Relaxed surfaces of La3Y2Al3O12 (Ia-3d)

Miller indices refer to the conventional cell with roughly a = 12.9 Å. A slab's termination, or an adsorbate's site, needn't be the most stable one. Unless it was free, the lattice is the bulk crystal's, which may come from another functional.

A (100) slab (24 Al, 24 La, 96 O and 16 Y atoms), relaxed in PBEsol with the first 64 atoms held:
160
Lattice="12.9171 0 0 0 12.9171 0 0 0 28.5571" pbc="T T F"
La 1.615 0 12.21
Al 4.844 0 12.21
La 8.073 0 12.21
Al 11.302 0 12.21
Y 3.229 3.229 12.21
Y 9.688 3.229 12.21
Al 1.615 6.459 12.21
La 4.844 6.459 12.21
Al 8.073 6.459 12.21
La 11.302 6.459 12.21
Y 3.229 9.688 12.21
Y 9.688 9.688 12.21
O 1.161 2.508 12.657
O 11.757 3.951 12.657
O 5.298 8.966 12.657
O 7.619 10.409 12.657
O 10.135 1.161 12.931
O 2.782 5.298 12.931
O 9.241 7.619 12.931
O 3.677 11.757 12.931
O 6.011 0.721 13.37
O 6.906 5.737 13.37
O 0.447 7.18 13.37
O 12.47 12.196 13.37
Al 0 3.229 13.824
La 6.459 3.229 13.824
La 0 9.688 13.824
Al 6.459 9.688 13.824
O 3.951 2.782 14.279
O 8.966 3.677 14.279
O 2.508 9.241 14.279
O 10.409 10.135 14.279
O 2.069 0.447 14.718
O 10.848 6.011 14.718
O 4.39 6.906 14.718
O 8.527 12.47 14.718
O 12.196 2.069 14.992
O 0.721 4.39 14.992
O 7.18 8.527 14.992
O 5.737 10.848 14.992
Y 0 0 15.439
Y 6.459 0 15.439
Al 3.229 1.615 15.439
La 9.688 1.615 15.439
La 3.229 4.844 15.439
Al 9.688 4.844 15.439
Y 0 6.459 15.439
Y 6.459 6.459 15.439
Al 3.229 8.073 15.439
La 9.688 8.073 15.439
La 3.229 11.302 15.439
Al 9.688 11.302 15.439
O 7.18 2.069 15.886
O 5.737 4.39 15.886
O 12.196 8.527 15.886
O 0.721 10.848 15.886
O 4.39 0.447 16.161
O 8.527 6.011 16.161
O 2.069 6.906 16.161
O 10.848 12.47 16.161
O 2.508 2.782 16.6
O 10.409 3.677 16.6
O 3.951 9.241 16.6
O 8.966 10.135 16.6
O 3.963 3.931 7.987
O 2.495 10.39 7.987
O 10.988 0.304 8.307
O 8.388 6.762 8.307
O 2.053 6.23 8.491
O 4.406 12.689 8.491
O 0.977 1.792 8.81
O 11.919 4.712 8.756
O 5.482 8.251 8.81
O 7.456 11.17 8.756
La 3.386 1.954 8.851
Y 6.299 6.251 8.855
La 3.072 8.412 8.851
Y 0.159 12.709 8.855
La 9.659 4.829 9.014
La 9.717 11.288 9.014
Y 6.433 0.136 9.083
Al 3.194 5.015 9.101
Y 0.026 6.594 9.083
Al 3.265 11.474 9.101
O 7.32 4.43 9.61
O 12.055 10.888 9.61
Al 10.415 1.179 9.701
O 5.717 2.062 9.668
Al 8.961 7.637 9.701
O 0.741 8.521 9.668
O 8.786 0.473 9.91
O 10.589 6.931 9.91
O 4.445 5.946 9.991
O 2.013 12.405 9.991
O 10.377 2.86 10.118
O 8.999 9.318 10.118
O 2.463 3.804 10.242
O 3.995 10.263 10.242
La 0.074 3.293 10.26
La 6.384 9.752 10.26
Al 6.49 3.272 10.636
Al 12.886 9.731 10.636
O 12.004 0.764 10.781
O 7.372 7.222 10.781
O 0.431 5.804 11.058
O 6.027 12.263 11.058
O 3.645 1.171 11.639
O 9.254 5.27 11.611
O 2.814 7.63 11.639
O 10.122 11.729 11.611
O 7.616 2.521 11.889
O 5.336 3.96 11.903
O 11.76 8.98 11.889
O 1.123 10.418 11.903
La 12.71 3.39 16.873
La 6.666 9.849 16.873
Al 6.479 3.197 17.039
Al 12.897 9.656 17.039
O 12.53 5.753 17.519
O 6.846 12.212 17.519
O 0.492 0.765 17.737
O 5.967 7.224 17.737
O 9.274 1.122 18.029
O 10.102 7.58 18.029
O 5.236 2.491 18.216
O 7.703 3.743 18.213
O 3.514 5.242 18.181
O 1.223 8.949 18.216
O 11.673 10.202 18.213
O 2.944 11.7 18.181
Y 3.159 3.125 18.543
Y 3.299 9.584 18.543
La 4.988 0.087 18.578
La 8.202 6.108 18.619
La 1.471 6.546 18.578
La 11.174 12.566 18.619
Al 8.056 0.009 18.703
Al 11.32 6.468 18.703
Al 4.885 6.158 18.784
Al 1.573 12.617 18.784
Y 9.834 3.076 19.001
O 1.071 3.611 18.97
Y 9.541 9.535 19.001
O 5.388 10.069 18.97
O 10.251 5.205 19.246
O 9.124 11.664 19.246
Al 0.554 1.953 19.295
Al 5.904 8.411 19.295
O 11.746 1.946 19.435
O 7.63 8.405 19.435
O 2.219 1.22 19.584
O 4.24 7.679 19.584
O 6.808 0.714 19.762
O 6.026 5.349 19.801
O 12.567 7.173 19.762
O 0.432 11.808 19.801
La 6.683 3.083 20.304
La 12.693 9.542 20.304
O 8.671 3.104 20.747
O 10.704 9.563 20.747

A (110) slab (24 Al, 24 La, 96 O and 16 Y atoms), relaxed in PBEsol with the first 88 atoms held:
160
Lattice="11.1866 0 0 -3.7289 10.5468 0 0 0 33.9076" pbc="T T F"
O 7.453 4.061 12.193
O 5.598 6.485 12.193
Y 0 0 12.387
Y 5.593 0 12.387
Y -1.864 5.273 12.387
Y 3.729 5.273 12.387
O 1.86 4.061 12.581
O 0.005 6.485 12.581
O 6.946 1.577 13.213
O 6.105 8.97 13.213
O 9.834 1.504 13.34
O 3.217 9.042 13.34
La 2.797 1.978 13.529
Al 6.525 3.296 13.529
O 4.765 3.657 13.533
O 8.286 6.89 13.533
Al 6.525 7.251 13.529
La -0.932 8.569 13.529
O 4.241 0.073 14.166
O -2.376 10.474 14.166
O -1.345 4.358 14.36
O 3.209 6.189 14.36
La 8.39 0 14.67
Al -0.932 2.637 14.67
La 0.932 5.273 14.67
Al 2.797 7.91 14.67
O 0.828 2.821 14.981
O 1.036 7.725 14.981
O 6.938 3.888 15.175
O 6.113 6.659 15.175
Al 4.661 0.659 15.812
O 3.734 2.199 15.807
La 4.661 4.614 15.812
La 8.39 5.933 15.812
O -1.869 8.348 15.807
Al -2.797 9.888 15.812
O 9.327 1.863 16.001
O 3.724 8.684 16.001
O 6.422 0.836 16.127
O 6.629 9.711 16.127
O 2.384 4.803 16.76
O -0.52 5.744 16.76
Y 1.864 2.637 16.954
Y 7.458 2.637 16.954
Y 0 7.91 16.954
Y 5.593 7.91 16.954
O 1.345 0.47 17.148
O 0.52 10.076 17.148
O 8.494 4.438 17.78
O 4.557 6.109 17.78
O 5.589 3.411 17.906
O 7.462 7.136 17.906
La 10.254 0.659 18.096
O -0.005 3.075 18.1
Al -0.932 4.614 18.096
Al 2.797 5.933 18.096
O 1.869 7.472 18.1
La 2.797 9.888 18.096
O 7.977 1.386 18.733
O 5.074 9.161 18.733
O 2.901 2.452 18.927
O -1.036 8.095 18.927
La 2.797 0 19.237
Al 4.661 2.637 19.237
La 6.525 5.273 19.237
Al -2.797 7.91 19.237
O 5.074 0.915 19.548
O -3.209 9.632 19.548
O -0.512 5.201 19.742
O 2.376 5.346 19.742
O 10.15 1.616 20.374
Al 8.39 1.978 20.379
La 0.932 3.296 20.379
La 0.932 7.251 20.379
Al 4.661 8.569 20.379
O 2.901 8.931 20.374
O 5.082 3.769 20.568
O 7.969 6.778 20.568
O 7.969 3.696 20.694
O 5.082 6.851 20.694
O 1.869 1.212 21.327
O -0.005 9.335 21.327
Y 0 0 21.521
Y 5.593 0 21.521
Y -1.864 5.273 21.521
Y 3.729 5.273 21.521
O 7.462 1.212 21.715
O 5.589 9.335 21.715
Y 6.969 7.299 7.847
Y 1.927 2.521 7.961
O 7.984 5.549 8.102
O 5.183 6.099 8.294
O 1.053 9.901 8.445
O 0.936 0.822 8.46
O -2.318 8.407 8.682
O 3.621 1.943 8.817
La -1.092 5.029 9.019
La 2.992 6.086 9.011
O 3.569 8.334 8.957
O 9.802 2.506 9.085
Al 2.495 9.63 9.249
O 1.396 3.937 9.371
O 0.592 6.581 9.581
La -0.807 10.113 9.592
Al -0.302 1.251 9.652
O 6.623 7.713 9.93
O 6.292 2.737 9.984
La 6.456 5.112 10.097
Al 4.547 2.572 10.202
Al 8.348 7.901 10.286
O 4.132 4.334 10.413
O 9.874 0.111 10.588
O 8.775 6.214 10.559
O 3.209 10.475 10.606
La 8.241 2.012 11.013
O 0.869 1.703 11.08
Al 0.936 3.5 11.111
O -0.739 4.001 11.125
La 4.76 8.562 11.143
O 2.737 6.864 11.212
Al 0.945 7.19 11.204
O 0.629 8.936 11.406
O 4.037 1.428 11.489
O -2.275 9.097 11.461
O -0.41 3.824 22.447
O 2.173 6.701 22.418
O 2.494 3.662 22.501
O 4.602 1.59 22.695
Al 2.809 1.917 22.704
La 6.624 3.289 22.765
O -0.995 6.977 22.827
Al -0.929 8.773 22.797
O -2.603 9.274 22.783
La 6.376 7.285 22.894
O 10.639 0.941 23.349
O 5.073 5.202 23.301
O 8.009 5.384 23.32
O 2.267 9.607 23.495
Al 10.213 2.628 23.622
Al 2.683 7.845 23.706
La 4.592 10.385 23.811
O 4.427 8.011 23.923
O 8.488 2.44 23.978
O 2.456 1.308 24.327
La 1.057 4.839 24.316
Al -2.167 6.525 24.256
O -0.469 9.21 24.537
Al 4.36 4.356 24.659
O 7.937 7.779 24.822
La 4.857 0.813 24.896
La -2.956 10.303 24.888
O 5.433 3.06 24.95
O 1.756 7.216 25.091
O -0.454 3.133 25.225
O -0.929 6.095 25.447
O 2.917 4.628 25.462
O 7.048 0.826 25.614
O 9.848 0.276 25.805
Y 0.062 7.794 25.946
Y 8.834 2.026 26.061

A (100) slab (24 Al, 24 La, 96 O and 16 Y atoms), relaxed in PBEsol with the first 64 atoms held:
160
Lattice="12.9171 0 0 0 12.9171 0 0 0 28.103" pbc="T T F"
O 5.298 2.508 11.763
O 7.619 3.951 11.763
O 1.161 8.966 11.763
O 11.757 10.409 11.763
Al 1.615 0 12.21
La 4.844 0 12.21
Al 8.073 0 12.21
La 11.302 0 12.21
Y 3.229 3.229 12.21
Y 9.688 3.229 12.21
La 1.615 6.459 12.21
Al 4.844 6.459 12.21
La 8.073 6.459 12.21
Al 11.302 6.459 12.21
Y 3.229 9.688 12.21
Y 9.688 9.688 12.21
O 11.757 2.508 12.657
O 1.161 3.951 12.657
O 7.619 8.966 12.657
O 5.298 10.409 12.657
O 2.782 1.161 12.931
O 10.135 5.298 12.931
O 3.677 7.619 12.931
O 9.241 11.757 12.931
O 6.906 0.721 13.37
O 6.011 5.737 13.37
O 12.47 7.18 13.37
O 0.447 12.196 13.37
Al 0 3.229 13.824
La 6.459 3.229 13.824
La 0 9.688 13.824
Al 6.459 9.688 13.824
O 8.966 2.782 14.279
O 3.951 3.677 14.279
O 10.409 9.241 14.279
O 2.508 10.135 14.279
O 10.848 0.447 14.718
O 2.069 6.011 14.718
O 8.527 6.906 14.718
O 4.39 12.47 14.718
O 0.721 2.069 14.992
O 12.196 4.39 14.992
O 5.737 8.527 14.992
O 7.18 10.848 14.992
Y 0 0 15.439
Y 6.459 0 15.439
La 3.229 1.615 15.439
Al 9.688 1.615 15.439
Al 3.229 4.844 15.439
La 9.688 4.844 15.439
Y 0 6.459 15.439
Y 6.459 6.459 15.439
La 3.229 8.073 15.439
Al 9.688 8.073 15.439
Al 3.229 11.302 15.439
La 9.688 11.302 15.439
O 5.737 2.069 15.886
O 7.18 4.39 15.886
O 0.721 8.527 15.886
O 12.196 10.848 15.886
O 8.527 0.447 16.161
O 4.39 6.011 16.161
O 10.848 6.906 16.161
O 2.069 12.47 16.161
O 3.813 2.704 7.917
O 9.104 3.755 7.917
O 2.645 9.162 7.917
O 10.272 10.213 7.917
O 2.079 0.325 8.425
O 10.838 6.134 8.425
O 4.379 6.784 8.425
O 8.538 12.592 8.425
O 11.976 1.825 8.775
O 0.941 4.633 8.775
O 7.399 8.284 8.775
O 5.518 11.092 8.775
La 9.636 1.746 8.911
La 3.281 4.713 8.911
La 9.739 8.205 8.911
La 3.178 11.171 8.911
Y 6.478 0.087 9.038
Y 6.439 6.372 9.038
Y 12.898 6.546 9.038
Y 0.02 12.83 9.038
Al 3.173 1.548 9.077
Al 9.744 4.911 9.077
Al 3.285 8.006 9.077
Al 9.632 11.369 9.077
O 7.289 2.068 9.549
O 5.628 4.39 9.549
O 12.087 8.527 9.549
O 0.83 10.849 9.549
O 4.425 0.525 9.827
O 8.492 5.933 9.827
O 2.033 6.984 9.827
O 10.884 12.392 9.827
O 2.46 2.719 10.24
O 10.457 3.74 10.24
O 3.998 9.177 10.24
O 8.919 10.198 10.24
La 0 3.229 10.377
La 6.459 9.688 10.377
Al 6.459 3.229 10.566
Al 0 9.688 10.566
O 0.446 0.645 11.049
O 12.472 5.813 11.049
O 6.013 7.104 11.049
O 6.904 12.272 11.049
O 9.264 1.163 11.584
O 3.653 5.295 11.584
O 10.111 7.622 11.584
O 2.806 11.754 11.584
O 10.446 2.735 16.631
O 2.471 3.723 16.631
O 8.929 9.194 16.631
O 3.988 10.182 16.631
La 0 3.229 16.972
Al 6.459 3.229 17.005
Al 0 9.688 17.005
La 6.459 9.688 16.972
O 12.414 0.655 17.574
O 0.503 5.804 17.574
O 6.962 7.113 17.574
O 5.956 12.262 17.574
O 3.564 1.27 18.032
O 9.353 5.189 18.032
O 2.895 7.728 18.032
O 10.022 11.648 18.032
O 7.661 2.616 18.26
O 5.256 3.843 18.26
O 11.715 9.074 18.26
O 1.203 10.301 18.26
La 7.997 0.012 18.609
Y 9.844 3.094 18.595
Y 3.074 3.364 18.595
La 4.921 6.447 18.609
La 11.379 6.47 18.609
Y 9.532 9.553 18.595
Y 3.385 9.823 18.595
La 1.538 12.905 18.609
Al 4.775 0.124 18.708
Al 8.142 6.334 18.708
Al 1.684 6.583 18.708
Al 11.234 12.793 18.708
O 1.153 2.457 19.104
O 11.764 4.002 19.104
O 5.306 8.915 19.104
O 7.611 10.46 19.104
O 10.036 1.056 19.341
O 2.881 5.403 19.341
O 9.34 7.514 19.341
O 3.578 11.862 19.341
O 5.902 1.031 19.775
O 7.015 5.428 19.775
O 0.556 7.489 19.775
O 12.361 11.886 19.775
La 6.459 3.229 20.079
La 0 9.688 20.079
Al 0 3.229 20.325
Al 6.459 9.688 20.325

A (211) slab (24 Al, 24 La, 96 O and 16 Y atoms), relaxed in PBEsol with the first 60 atoms held:
160
Lattice="11.1866 0 0 0 18.2676 0 0 0 26.1868" pbc="T T F"
O 6.113 9.328 11.237
O 0.52 18.074 11.237
O 8.81 2.788 11.635
O 3.217 6.346 11.635
La 4.661 2.283 11.708
Y 1.864 4.567 11.708
Y 7.458 4.567 11.708
La 10.254 6.85 11.708
La 4.661 11.417 11.708
Y 1.864 13.701 11.708
Y 7.458 13.701 11.708
La 10.254 15.984 11.708
O 0.512 2.788 11.781
O 6.105 6.346 11.781
O 3.209 9.328 12.178
O 8.803 18.074 12.178
Al 0.932 1.142 12.367
Al 6.525 7.992 12.367
La 0.932 10.276 12.367
La 6.525 17.126 12.367
O 2.693 0.826 12.543
O 8.286 8.307 12.543
O 6.938 11.728 12.623
O 1.345 15.674 12.623
O 3.734 13.507 12.92
O 9.327 13.895 12.92
O 9.842 10.913 13.093
O 4.248 16.488 13.093
O 6.105 3.614 13.212
O 0.512 5.52 13.212
O 3.217 3.74 13.285
O 8.81 5.393 13.285
O 0.828 12.554 13.324
O 6.422 14.847 13.324
O 5.598 0.953 13.571
O 0.005 8.181 13.571
La 10.254 3.425 13.685
La 4.661 5.709 13.685
Al 10.254 12.559 13.685
Al 4.661 14.842 13.685
O 0.005 1.147 13.906
O 5.598 7.987 13.906
O 4.765 11.107 14.16
O 10.358 16.295 14.16
Y 3.729 0 14.344
Y 9.322 0 14.344
Al 6.525 2.283 14.344
Al 0.932 6.85 14.344
Y 3.729 9.134 14.344
Y 9.322 9.134 14.344
Al 6.525 11.417 14.344
Al 0.932 15.984 14.344
O 8.286 1.973 14.529
O 2.693 7.161 14.529
O 1.86 10.28 14.783
O 7.453 17.121 14.783
Al 2.797 3.425 15.004
Al 8.39 5.709 15.004
La 2.797 12.559 15.004
La 8.39 14.842 15.004
O 0.177 7.275 8.025
O 10.874 12.88 8.166
O 4.999 15.29 8.17
O 2.776 12.992 8.324
La 1.221 14.464 8.332
O 7.937 14.534 8.316
La 6.765 12.802 8.397
O 8.191 3.189 8.469
O 2.693 5.534 8.498
O 1.969 10.108 8.494
Y 5.347 17.328 8.535
O 7.356 17.38 8.581
O 1.027 1.948 8.729
O 6.611 7.165 8.758
O 7.296 10.55 8.837
Al 1.171 6.204 8.858
Y 0.199 9.231 8.896
O 1.768 16.907 8.887
Y 0.044 18.13 9.047
Y 5.607 9.223 9.084
Al 2.82 11.461 9.124
Al 8.286 16.013 9.154
Al 2.62 2.066 9.328
O 10.018 16.39 9.346
Al 8.198 7.005 9.365
O 4.553 11.06 9.387
O 3.886 0.883 9.513
Al 6.988 2.562 9.452
La 10.236 3.325 9.488
La 4.619 5.803 9.518
O 9.632 1.166 9.7
O 3.921 7.963 9.656
Al 10.334 12.599 9.77
Al 4.647 14.828 9.804
O 9.273 8.266 9.859
O 5.957 3.746 10.215
O 0.399 5.325 10.204
O 8.736 5.604 10.25
O 8.587 12.592 10.222
O 3.125 3.382 10.342
O 2.973 14.855 10.317
O 10.709 10.887 10.374
O 5.641 13.498 10.451
O 5.105 16.514 10.522
O 6.824 1.211 10.589
O 0.013 13.951 10.609
O 1.069 8.201 10.781
La 8.394 10.327 10.872
La 2.741 17.074 10.947
Al 2.847 8.009 11.024
O 2.399 11.695 10.956
O 7.947 15.731 10.991
Al 8.58 1.113 11.055
O 7.489 10.138 15.162
O 1.818 17.29 15.227
O 6.647 5.705 15.398
O 4.241 14.541 15.429
O 1.063 3.429 15.454
O 9.85 12.83 15.454
O 1.393 14.633 15.456
O 3.214 1.812 15.632
O 6.95 12.704 15.574
O 8.757 7.358 15.762
O 5.973 2.663 15.924
O 0.41 6.447 15.929
O 9.238 4.489 15.991
O 3.626 4.686 15.995
La 6.433 7.958 16.244
O 4.761 17.522 16.198
O 10.278 9.897 16.326
Al 0.915 10.266 16.311
Al 6.524 17.178 16.311
La 0.935 1.135 16.416
O 4.334 9.162 16.528
O 10.046 18.058 16.602
La 8.498 11.349 16.803
Y 5.588 13.786 16.793
O 1.117 11.916 16.9
Y 0.121 13.794 16.869
O 6.689 15.538 16.932
Y 11.176 4.447 17.008
Y 5.615 4.596 16.985
La 2.766 6.897 17.056
O 9.476 15.055 17.079
La 2.794 16.358 17.069
La 8.23 2.197 17.153
Al 4.966 10.595 17.25
O 4.227 12.13 17.21
O 1.35 8.841 17.293
Al 10.352 16.523 17.284
O 6.915 0.286 17.352
La 4.789 1.303 17.477
O 5.051 6.636 17.532
La 10.624 7.688 17.516
O 10.571 2.491 17.593
O 2.637 0.15 17.812
O 6.6 10.404 17.786
O 0.65 15.871 17.899
O 6.401 3.099 18.343
O 0.791 6.08 18.346
